Relaxed structures from a DFT study of a Ga dangling bond (backed by two As and one O) near the interface of Al2O3 on cation-terminated In0.5Ga0.5As(001)

They can include metastable forms and reference structures, such as a clean host or a free molecule. Learned potentials proposed many of the starting structures, and made any amorphous part.

A reaction's end (Al58As48FGa28H2In28O98, net moment 1 μB), relaxed in r2SCAN:
263
Lattice="11.849 0 0 0 11.7451 0 0.4268 0.5867 31.418" pbc="T T T"
In 0.401 0.108 0.078
Ga 9.158 3.128 0.115
O 7.9 10.681 0.165
In 11.354 6.695 0.322
In 6.019 0.257 0.376
Ga 2.453 3.541 0.709
Ga 2.921 9.228 0.901
Ga 8.933 9.334 0.912
As 4.334 4.905 1.49
As 7.668 1.837 1.657
As 10.246 4.752 1.693
As 1.509 7.54 1.844
As 7.483 7.558 1.793
As 1.585 1.633 1.905
As 10.542 10.814 1.932
As 4.455 10.693 2.008
In 5.917 3.351 2.983
Ga 8.988 0.412 3.239
In 11.835 3.267 3.222
Ga 2.991 6.098 3.229
Ga 8.844 6.15 3.254
In 5.994 9.046 3.333
Ga 3.045 0.367 3.429
In 0.076 9.164 3.367
As 4.474 1.887 4.697
As 1.632 4.675 4.721
As 7.494 4.67 4.684
As 4.305 7.622 4.723
As 10.279 7.62 4.706
As 7.625 10.607 4.682
As 10.272 1.851 4.768
As 1.694 10.592 4.828
In 6.018 0.326 6.148
In 11.891 0.346 6.197
Ga 3.041 3.255 6.18
Ga 8.885 3.276 6.2
In 5.957 6.179 6.165
In 11.899 6.183 6.178
Ga 3.028 9.101 6.246
Ga 8.945 9.122 6.16
As 10.291 4.718 7.65
As 7.57 7.659 7.63
As 4.419 10.6 7.644
As 10.305 10.581 7.642
As 1.677 1.792 7.653
As 7.578 1.775 7.679
As 4.384 4.715 7.662
As 1.646 7.638 7.677
Ga 3.035 0.306 9.101
Ga 8.957 0.298 9.115
In 11.904 3.247 9.113
In 5.984 3.254 9.132
Ga 3.024 6.171 9.112
Ga 8.944 6.196 9.094
In 5.989 9.121 9.122
In 11.889 9.116 9.121
As 4.391 1.771 10.584
As 10.332 1.752 10.592
As 1.647 4.734 10.579
As 7.602 4.735 10.581
As 4.406 7.611 10.581
As 10.318 7.619 10.593
As 1.651 10.589 10.565
As 7.604 10.569 10.589
In 6.038 0.337 12.037
Ga 3.015 3.258 12.003
Ga 8.98 3.264 12.02
Ga 2.994 9.073 11.976
Ga 8.948 9.073 12.041
In 11.923 0.287 12.085
In 6.028 6.185 12.09
In 11.923 6.177 12.097
As 4.39 10.531 13.364
As 1.65 1.846 13.495
As 7.627 1.841 13.5
As 4.402 4.683 13.494
As 10.306 10.512 13.511
As 10.353 4.667 13.56
As 7.647 7.617 13.593
As 1.66 7.675 13.559
Ga 3.07 0.296 14.748
Ga 8.99 0.324 14.896
Ga 3.048 6.149 14.935
In 5.981 9.167 14.902
In 5.964 3.223 15.007
In 11.931 3.243 15.111
Ga 9.014 6.09 15.071
In 11.803 9.018 15.072
As 1.615 10.719 16.211
As 4.508 1.486 16.326
As 7.471 10.781 16.312
As 4.501 7.583 16.382
As 10.378 1.603 16.502
As 7.644 4.559 16.53
As 1.777 4.731 16.492
As 10.387 7.453 16.688
Ga 2.907 9.073 17.408
Ga 8.771 9.127 17.496
Ga 3.085 2.927 17.614
In 6.422 6.465 17.788
In 0.439 0.498 18.014
Ga 8.893 2.847 17.998
O 1.546 8.013 18.161
In 6.106 0.408 18.267
In 0.504 6.202 18.305
O 7.392 8.178 18.39
O 1.648 2.13 18.578
O 7.886 1.504 18.915
O 4.357 3.343 18.936
H 9.654 3.736 19.018
O 2.837 10.034 19.096
O 8.778 10.17 19.129
O 3.406 6.036 19.517
O 4.364 0.706 19.59
Al 1.389 8.992 19.598
O 5.753 10.252 19.683
O 0.777 4.632 19.764
Al 4.613 4.849 19.778
O 6.102 5.842 19.789
Al 7.248 9.308 19.76
O 11.535 9.333 19.843
O 11.707 11.756 19.951
Al 1.194 2.961 20.062
Al 10.233 10.638 20.123
Al 4.075 10.792 20.141
O 11.842 6.963 20.482
Al 4.412 2.257 20.552
Al 8.072 1.472 20.728
O 11.513 2.498 20.81
O 6.323 2.204 20.882
Al 3.151 6.824 21.003
O 2.312 8.328 20.96
O 9.63 0.488 21.11
O 2.641 2.934 21.086
Al 0.526 5.515 21.248
O 7.242 8.213 21.195
Al 11.054 8.341 21.342
O 4.802 4.03 21.365
Al 6.245 6.718 21.357
O 9.638 9.547 21.424
O 8.621 3.095 21.486
Al 11.474 0.839 21.621
O 3.244 10.62 21.81
Al 10.349 3.284 21.931
Al 6.763 3.691 21.882
O 7.397 11.922 21.897
O 2.187 5.664 22.006
O 4.603 6.93 22.001
O 4.354 1.216 22.148
O 11.027 4.902 22.227
O 6.99 5.434 22.337
O 1.3 0.917 22.377
Al 3.127 4.072 22.434
O 9.945 7.384 22.476
Al 8.54 8.545 22.49
O 0.383 9.045 22.531
Al 2.202 9.25 22.485
Al 6.04 1.104 22.563
Al 9.028 11.474 22.791
Al 2.933 12.121 22.792
O 10.91 11.436 23.035
O 11.062 2.311 23.24
O 6.577 2.706 23.336
Al 10.351 6.016 23.481
O 1.657 3.737 23.611
O 4.208 4.728 23.709
O 2.917 8.087 23.651
O 8.582 9.95 23.668
Al 1.086 2.053 23.776
Al 3.836 6.541 23.802
O 7.642 7.658 23.823
Al 11.845 10.212 23.827
O 8.881 1.151 23.937
Al 7.374 5.947 24.015
O 1.823 10.315 24.09
O 9.025 5.133 24.208
O 6.199 0.471 24.327
O 2.865 1.285 24.339
O 11.809 6.334 24.456
Al 7.376 1.776 24.575
Al 1.24 5.079 24.75
O 5.286 6.774 24.771
Al 10.37 1.647 24.879
Al 8.206 8.908 25.086
Al 2.428 8.964 25.116
O 12.151 1.414 25.214
O 6.865 4.785 25.243
O 11.054 9.523 25.24
Al 5.096 4.692 25.255
O 2.684 5.913 25.281
O 6.37 9.522 25.346
O 9.511 7.529 25.549
Al 8.609 4.111 25.692
Al 11.445 7.74 25.716
O 10.304 3.326 25.774
Al 6.123 11.211 25.768
Al 3.76 1.443 25.852
Al 5.405 8.153 25.884
O 4.713 3.006 26.013
O 7.878 2.497 26.053
O 1.277 8.285 26.235
O 3.75 8.752 26.24
O 9.807 12.206 26.247
O 1.101 4.266 26.33
O 4.632 11.781 26.515
O 8.605 9.674 26.678
Al 10.314 10.474 26.695
Al 0.792 1.012 26.823
O 4.585 5.35 26.947
O 2.46 1.464 27.1
Al 11.472 3.643 27.101
Al 2.662 5.082 27.057
Al 9.418 6.642 27.068
O 11.181 6.553 27.079
O 6.575 7.512 27.093
O 12.148 11.139 27.054
O 7.004 11.982 27.135
O 8.796 5.017 27.224
Al 8.509 1.208 27.331
Al 2.62 8.077 27.626
Al 4.941 3.677 27.735
O 11.628 2.044 27.861
O 1.945 6.422 28.019
Al 7.618 8.847 28.018
O 3.2 3.748 28.237
Al 5.655 6.347 28.163
O 10.814 9.454 28.221
Al 5.505 11.75 28.318
O 4.181 7.547 28.439
O 5.944 9.793 28.39
O 8.927 2.602 28.473
O 6.363 4.591 28.474
Al 12.126 6.2 28.501
O 8.866 7.473 28.452
O 5.056 2.08 28.579
Al 12.22 10.402 28.627
Al 3.086 1.889 28.745
Al 8.134 4.164 28.68
O 11.811 4.471 28.704
O 1.968 9.51 28.714
O 9.276 12.001 28.795
O 3.765 11.864 29.087
Al 10.562 1.424 29.194
Al 9.96 8.489 29.471
Al 5.187 8.578 29.453
O 8.368 9.507 29.51
H 5.273 2.2 29.564
O 6.251 7.178 29.72
O 11.424 7.202 29.705
O 11.773 11.774 29.699
Al 3.023 10.48 29.782
O 6.563 11.986 29.784
O 1.808 2.121 29.95
Al 8.136 11.179 29.852
Al 0.692 3.504 30.041
O 8.577 4.696 30.304
O 10.964 2.631 30.577
O 4.184 9.402 30.607
F 5.146 2.412 31.05
O 1.488 4.666 31.086
O 10.393 8.861 31.187
O 2.158 10.836 31.259
In 7.128 6.173 31.376

A reaction's end (Al58As48FGa28H2In28O98, net moment 1 μB), relaxed in r2SCAN:
263
Lattice="11.849 0 0 0 11.7451 0 0.4268 0.5867 31.418" pbc="T T T"
In 0.454 0.115 0.025
Ga 9.093 3.122 0.119
O 7.792 10.584 0.149
In 11.406 6.606 0.277
In 6.062 0.167 0.392
Ga 2.553 3.323 0.381
H 4.492 1.006 0.764
Ga 8.931 9.28 0.832
Ga 2.903 9.152 0.856
As 4.398 4.677 1.462
As 7.704 1.77 1.672
As 10.271 4.696 1.67
As 7.55 7.418 1.743
As 1.542 7.443 1.814
As 1.642 1.598 1.872
As 10.548 10.753 1.865
As 4.433 10.523 2.085
In 5.951 3.206 3.051
Ga 3.087 6.03 3.149
Ga 9.052 0.337 3.229
In 11.877 3.191 3.156
Ga 8.901 6.04 3.253
In 6.065 8.879 3.326
In 0.077 9.09 3.306
Ga 3.023 0.289 3.421
As 1.694 4.611 4.637
As 7.656 10.522 4.637
As 4.472 1.775 4.713
As 10.31 1.806 4.747
As 7.516 4.601 4.688
As 4.321 7.538 4.716
As 10.301 7.553 4.681
As 1.671 10.513 4.808
In 6.045 0.225 6.137
In 0.103 6.11 6.123
Ga 8.973 9.058 6.146
In 11.9 0.29 6.192
Ga 3.055 3.198 6.157
Ga 8.917 3.21 6.194
In 5.989 6.111 6.176
Ga 3.028 9.048 6.227
As 1.688 1.744 7.636
As 4.391 4.656 7.649
As 10.329 4.668 7.619
As 7.591 7.613 7.621
As 4.428 10.531 7.633
As 10.315 10.528 7.633
As 7.595 1.708 7.655
As 1.659 7.577 7.654
Ga 8.969 0.248 9.114
Ga 3.051 0.262 9.088
In 6.004 3.196 9.117
In 11.921 3.199 9.11
Ga 3.038 6.123 9.106
Ga 8.978 6.149 9.076
In 6.003 9.067 9.124
In 11.906 9.064 9.108
As 1.66 10.551 10.548
As 4.401 1.731 10.574
As 10.34 1.712 10.583
As 1.655 4.697 10.572
As 7.618 4.694 10.554
As 4.413 7.566 10.577
As 10.332 7.579 10.585
As 7.608 10.531 10.585
In 6.048 0.305 12.042
Ga 3.027 3.227 12.001
Ga 8.989 3.233 12.015
Ga 3.004 9.043 11.973
Ga 8.96 9.04 12.038
In 11.937 0.253 12.081
In 6.046 6.143 12.083
In 11.936 6.144 12.101
As 4.392 10.508 13.364
As 1.653 1.825 13.489
As 7.63 1.821 13.497
As 4.411 4.655 13.491
As 10.313 10.486 13.503
As 10.356 4.642 13.558
As 7.65 7.592 13.584
As 1.665 7.655 13.556
Ga 3.075 0.282 14.752
Ga 8.995 0.302 14.894
Ga 3.056 6.132 14.936
In 5.991 9.151 14.905
In 5.97 3.204 15.021
In 11.935 3.224 15.12
Ga 9.019 6.076 15.074
In 11.81 9.004 15.079
As 1.611 10.719 16.213
As 4.499 1.477 16.339
As 7.463 10.784 16.31
As 4.502 7.575 16.384
As 10.374 1.584 16.506
As 7.647 4.556 16.535
As 1.773 4.728 16.491
As 10.383 7.45 16.691
Ga 2.913 9.078 17.411
Ga 8.771 9.14 17.503
Ga 3.08 2.929 17.63
In 6.43 6.47 17.797
In 0.44 0.499 18.037
Ga 8.889 2.836 18.007
O 1.537 8.03 18.151
In 6.095 0.417 18.295
In 0.51 6.213 18.314
O 7.389 8.193 18.392
O 1.629 2.148 18.584
O 7.867 1.515 18.931
O 4.353 3.355 18.936
H 9.663 3.725 19.015
O 2.834 10.051 19.088
O 8.77 10.196 19.123
O 3.385 6.045 19.502
O 4.349 0.729 19.605
Al 1.374 9.016 19.587
O 5.749 10.282 19.674
O 0.745 4.648 19.764
Al 4.598 4.862 19.78
O 6.088 5.859 19.787
Al 7.244 9.329 19.763
O 11.523 9.365 19.829
O 11.697 11.79 19.974
Al 1.174 2.98 20.073
Al 10.219 10.675 20.135
Al 4.061 10.815 20.152
O 11.819 6.986 20.468
Al 4.398 2.273 20.582
Al 8.046 1.498 20.754
O 11.495 2.528 20.828
O 6.303 2.226 20.9
O 2.294 8.348 20.944
Al 3.125 6.839 20.988
O 9.61 0.517 21.122
O 2.626 2.958 21.083
O 7.229 8.238 21.194
Al 0.488 5.538 21.251
Al 11.039 8.369 21.336
O 4.784 4.048 21.366
Al 6.23 6.742 21.355
O 9.625 9.568 21.412
O 8.601 3.121 21.502
Al 11.465 0.878 21.656
O 3.231 10.644 21.806
Al 6.742 3.713 21.909
O 7.377 11.949 21.92
Al 10.329 3.308 21.956
O 2.154 5.687 21.987
O 4.581 6.961 21.973
O 4.329 1.23 22.183
O 10.994 4.932 22.24
O 1.292 0.948 22.409
Al 3.098 4.104 22.433
O 6.96 5.465 22.351
O 9.934 7.417 22.469
Al 8.531 8.579 22.494
O 0.373 9.08 22.52
Al 2.191 9.274 22.467
Al 6.015 1.114 22.608
Al 9.012 11.52 22.814
Al 2.911 12.123 22.851
O 10.896 11.466 23.041
O 11.051 2.329 23.256
O 6.555 2.721 23.359
Al 10.315 6.057 23.495
O 1.643 3.769 23.611
O 2.915 8.125 23.631
O 4.193 4.784 23.677
O 8.585 9.987 23.67
Al 1.094 2.078 23.821
Al 3.84 6.586 23.792
O 7.642 7.709 23.826
Al 11.844 10.247 23.82
O 8.867 1.193 23.957
Al 7.307 6.01 24.038
O 1.831 10.358 24.067
O 8.983 5.195 24.233
O 6.196 0.477 24.363
O 2.83 1.302 24.395
O 11.793 6.384 24.44
Al 7.355 1.795 24.607
Al 1.221 5.128 24.733
O 5.321 6.829 24.716
Al 10.352 1.692 24.909
Al 2.44 9.005 25.098
Al 8.208 8.957 25.095
Al 5.068 4.68 25.223
O 6.832 4.806 25.242
O 2.669 5.963 25.25
O 11.056 9.573 25.238
O 12.133 1.492 25.269
O 6.385 9.554 25.382
O 9.507 7.576 25.547
Al 8.564 4.156 25.703
Al 11.439 7.79 25.707
O 10.263 3.376 25.775
Al 6.089 11.233 25.83
Al 3.713 1.492 25.941
O 4.639 3.067 25.934
Al 5.432 8.168 25.885
O 7.851 2.538 26.075
O 1.281 8.339 26.215
O 3.767 8.767 26.215
O 9.775 0.509 26.272
O 1.066 4.33 26.318
O 4.584 11.791 26.533
O 8.626 9.707 26.695
Al 10.319 10.524 26.698
Al 0.8 1.085 26.883
O 4.577 5.395 26.889
Al 2.661 5.131 27.023
Al 11.444 3.68 27.084
O 11.171 6.587 27.051
Al 9.406 6.661 27.05
O 6.604 7.486 27.077
O 12.132 11.205 27.064
O 2.443 1.537 27.204
O 6.972 12.045 27.168
O 8.76 5.047 27.254
Al 8.473 1.271 27.358
Al 2.635 8.119 27.601
Al 4.901 3.689 27.703
O 11.556 2.09 27.877
O 1.948 6.477 27.985
Al 7.659 8.847 28.032
Al 5.63 6.347 28.121
O 3.162 3.865 28.22
O 10.856 9.457 28.203
Al 5.438 12.12 28.322
O 4.983 2.096 28.351
Al 12.138 6.221 28.446
O 4.195 7.576 28.413
O 8.838 2.658 28.536
O 6.307 4.633 28.467
O 8.889 7.47 28.465
O 6.09 9.715 28.452
Al 0.391 10.431 28.613
Al 8.044 4.214 28.711
O 11.753 4.516 28.686
O 2.001 9.561 28.687
O 9.231 12.041 28.816
Al 3.181 2.053 28.897
Al 10.536 1.429 29.212
O 3.772 11.952 29.2
Al 5.217 8.577 29.438
Al 10.015 8.486 29.453
O 8.465 9.507 29.525
O 6.209 7.122 29.746
O 11.461 7.202 29.679
O 11.726 11.765 29.717
Al 3.063 10.514 29.767
Al 8.065 11.158 29.793
O 6.538 12.049 29.791
O 1.658 2.123 29.908
Al 0.606 3.532 30.012
O 8.34 4.732 30.438
F 3.987 2.964 30.55
O 10.87 2.68 30.575
O 4.199 9.395 30.593
O 1.456 4.645 31.075
O 10.438 8.803 31.19
O 2.153 10.789 31.252
In 6.973 6.192 31.405

A reaction's end (Al58As48FGa28H2In28O98, net moment 1 μB), relaxed in HSE06:
263
Lattice="11.849 0 0 0 11.7451 0 0.4268 0.5867 31.418" pbc="T T T"
In 0.412 0.094 0.071
Ga 9.149 3.125 0.1
O 7.891 10.667 0.154
In 11.338 6.687 0.315
In 6.023 0.243 0.374
Ga 2.443 3.538 0.716
Ga 2.922 9.214 0.877
Ga 8.923 9.321 0.9
As 4.333 4.888 1.506
As 7.665 1.827 1.655
As 10.243 4.743 1.689
As 1.499 7.535 1.834
As 7.474 7.551 1.802
As 1.572 1.625 1.903
As 10.543 10.799 1.92
As 4.456 10.677 2
In 5.92 3.336 2.988
Ga 8.99 0.401 3.231
In 11.826 3.258 3.22
Ga 2.984 6.095 3.227
Ga 8.844 6.141 3.254
In 5.99 9.04 3.337
Ga 3.043 0.355 3.421
In 0.073 9.156 3.361
As 4.475 1.875 4.694
As 1.622 4.668 4.716
As 7.489 4.662 4.684
As 4.305 7.615 4.724
As 10.283 7.612 4.704
As 7.621 10.601 4.68
As 10.273 1.84 4.766
As 1.686 10.583 4.823
In 6.016 0.319 6.146
In 11.889 0.337 6.194
Ga 3.037 3.246 6.175
Ga 8.883 3.266 6.199
In 5.954 6.171 6.162
In 11.896 6.175 6.176
Ga 3.024 9.094 6.244
Ga 8.944 9.114 6.158
As 1.669 1.784 7.65
As 10.294 4.71 7.648
As 7.564 7.65 7.627
As 4.421 10.592 7.642
As 10.308 10.574 7.64
As 7.571 1.767 7.678
As 4.385 4.706 7.658
As 1.639 7.629 7.676
Ga 3.034 0.299 9.099
Ga 8.956 0.29 9.114
In 5.981 3.247 9.129
In 11.903 3.24 9.11
Ga 3.023 6.163 9.111
Ga 8.942 6.189 9.092
In 5.987 9.113 9.118
In 11.889 9.11 9.119
As 10.335 1.746 10.589
As 4.394 1.764 10.581
As 1.641 4.725 10.577
As 7.595 4.727 10.579
As 4.41 7.605 10.579
As 10.321 7.614 10.59
As 1.646 10.582 10.564
As 7.597 10.562 10.587
In 6.035 0.329 12.034
Ga 3.014 3.25 12.003
Ga 8.978 3.255 12.017
Ga 2.995 9.067 11.976
Ga 8.947 9.067 12.039
In 11.924 0.283 12.082
In 6.028 6.179 12.086
In 11.923 6.174 12.091
As 4.393 10.528 13.366
As 1.647 1.837 13.497
As 7.62 1.831 13.498
As 4.405 4.676 13.49
As 10.31 10.509 13.507
As 10.355 4.665 13.552
As 7.643 7.611 13.59
As 1.657 7.668 13.557
Ga 3.071 0.29 14.758
Ga 8.988 0.315 14.896
Ga 3.05 6.141 14.934
In 5.982 9.163 14.898
In 5.964 3.219 15
In 11.93 3.244 15.099
Ga 9.016 6.085 15.067
In 11.807 9.02 15.063
As 1.609 10.714 16.222
As 4.519 1.487 16.33
As 7.47 10.767 16.315
As 4.506 7.578 16.377
As 10.377 1.612 16.491
As 7.638 4.558 16.524
As 1.773 4.72 16.49
As 10.4 7.447 16.677
Ga 2.908 9.062 17.412
Ga 8.774 9.108 17.497
Ga 3.087 2.92 17.624
In 6.418 6.457 17.79
In 0.426 0.512 18.004
Ga 8.88 2.841 17.998
O 1.551 8.002 18.168
In 6.114 0.397 18.262
In 0.511 6.197 18.3
O 7.394 8.163 18.387
O 1.647 2.126 18.582
O 7.877 1.496 18.918
O 4.357 3.336 18.946
H 9.639 3.736 19.02
O 2.856 10.014 19.098
O 8.79 10.146 19.126
O 3.41 6.024 19.528
O 4.386 0.696 19.59
Al 1.404 8.98 19.604
O 5.768 10.247 19.683
O 0.773 4.624 19.76
Al 4.614 4.838 19.792
O 6.099 5.833 19.784
Al 7.256 9.293 19.756
O 11.559 9.333 19.859
O 11.69 11.757 19.927
Al 1.201 2.958 20.066
Al 10.24 10.623 20.123
Al 4.09 10.784 20.141
O 11.847 6.954 20.474
Al 4.422 2.249 20.557
Al 8.076 1.466 20.731
O 11.521 2.489 20.812
O 6.331 2.202 20.887
Al 3.154 6.811 21.012
O 2.325 8.318 20.964
O 9.632 0.475 21.108
O 2.647 2.929 21.089
Al 0.526 5.508 21.243
O 7.247 8.198 21.189
Al 11.067 8.331 21.342
O 4.807 4.018 21.374
Al 6.249 6.704 21.353
O 9.646 9.524 21.412
O 8.631 3.085 21.484
Al 11.478 0.826 21.609
O 3.249 10.616 21.805
Al 10.357 3.272 21.93
Al 6.774 3.679 21.885
O 7.407 11.925 21.902
O 2.184 5.654 22.005
O 4.61 6.915 22.001
O 4.366 1.204 22.146
O 11.031 4.893 22.224
O 6.999 5.423 22.331
O 1.304 0.911 22.371
Al 3.13 4.069 22.436
O 9.955 7.373 22.471
Al 8.549 8.53 22.48
O 0.394 9.028 22.532
Al 2.211 9.245 22.482
Al 6.05 1.102 22.566
Al 9.039 11.467 22.786
Al 2.938 12.119 22.785
O 10.923 11.419 23.014
O 11.068 2.305 23.241
O 6.594 2.695 23.336
Al 10.358 6.009 23.479
O 1.665 3.729 23.611
O 2.928 8.079 23.642
O 4.21 4.729 23.709
O 8.592 9.937 23.652
Al 1.086 2.046 23.767
Al 3.846 6.537 23.803
O 7.649 7.65 23.817
Al 11.853 10.2 23.816
O 8.901 1.135 23.939
Al 7.387 5.94 24.007
O 1.83 10.302 24.079
O 9.031 5.13 24.208
O 6.216 0.466 24.329
O 2.869 1.275 24.333
O 11.814 6.325 24.454
Al 7.397 1.763 24.568
Al 1.248 5.076 24.743
O 5.289 6.774 24.775
Al 10.375 1.653 24.886
Al 8.215 8.905 25.074
Al 2.432 8.953 25.102
O 12.155 1.418 25.21
O 6.869 4.784 25.233
O 11.065 9.521 25.234
Al 5.1 4.698 25.255
O 2.69 5.908 25.276
O 6.379 9.522 25.347
O 9.52 7.528 25.54
Al 8.615 4.111 25.692
Al 11.449 7.737 25.707
Al 3.765 1.446 25.846
O 10.312 3.331 25.775
Al 6.136 11.212 25.773
Al 5.409 8.156 25.885
O 7.894 2.494 26.038
O 4.711 3.011 26.011
O 1.284 8.28 26.222
O 3.752 8.756 26.226
O 1.103 4.273 26.325
O 9.817 12.21 26.254
O 4.648 11.794 26.512
O 8.617 9.676 26.661
Al 10.324 10.476 26.685
Al 0.794 1.017 26.816
O 4.586 5.352 26.944
Al 2.663 5.085 27.05
O 12.15 11.146 27.046
O 2.463 1.46 27.09
Al 11.48 3.648 27.098
Al 9.422 6.648 27.06
O 11.183 6.56 27.075
O 6.579 7.517 27.092
O 7.015 11.988 27.137
O 8.795 5.026 27.218
Al 8.519 1.217 27.331
Al 2.624 8.079 27.61
Al 4.936 3.681 27.729
O 11.638 2.051 27.857
O 1.95 6.428 28.009
Al 7.627 8.856 28.001
O 3.197 3.751 28.223
Al 5.658 6.349 28.155
O 10.821 9.466 28.217
Al 5.511 11.758 28.314
O 8.871 7.484 28.44
O 4.186 7.554 28.416
O 5.954 9.797 28.38
O 8.922 2.614 28.457
O 6.36 4.595 28.46
Al 12.132 6.204 28.493
O 5.045 2.092 28.588
Al 12.227 10.41 28.615
Al 3.087 1.891 28.731
Al 8.13 4.17 28.671
O 11.82 4.475 28.697
O 1.972 9.518 28.695
O 9.278 12.021 28.805
O 3.772 11.865 29.072
Al 10.578 1.425 29.189
Al 5.191 8.578 29.431
Al 9.966 8.494 29.458
O 8.377 9.516 29.488
H 5.262 2.209 29.57
O 6.237 7.171 29.719
O 11.436 7.207 29.699
O 11.785 11.779 29.692
Al 3.032 10.481 29.762
Al 8.135 11.183 29.841
O 6.563 11.987 29.783
O 1.813 2.119 29.94
Al 0.697 3.499 30.032
O 8.558 4.688 30.302
O 10.961 2.638 30.564
O 4.184 9.397 30.585
F 5.169 2.405 31.049
O 1.49 4.653 31.081
O 10.376 8.839 31.181
O 2.169 10.834 31.239
In 7.108 6.176 31.383
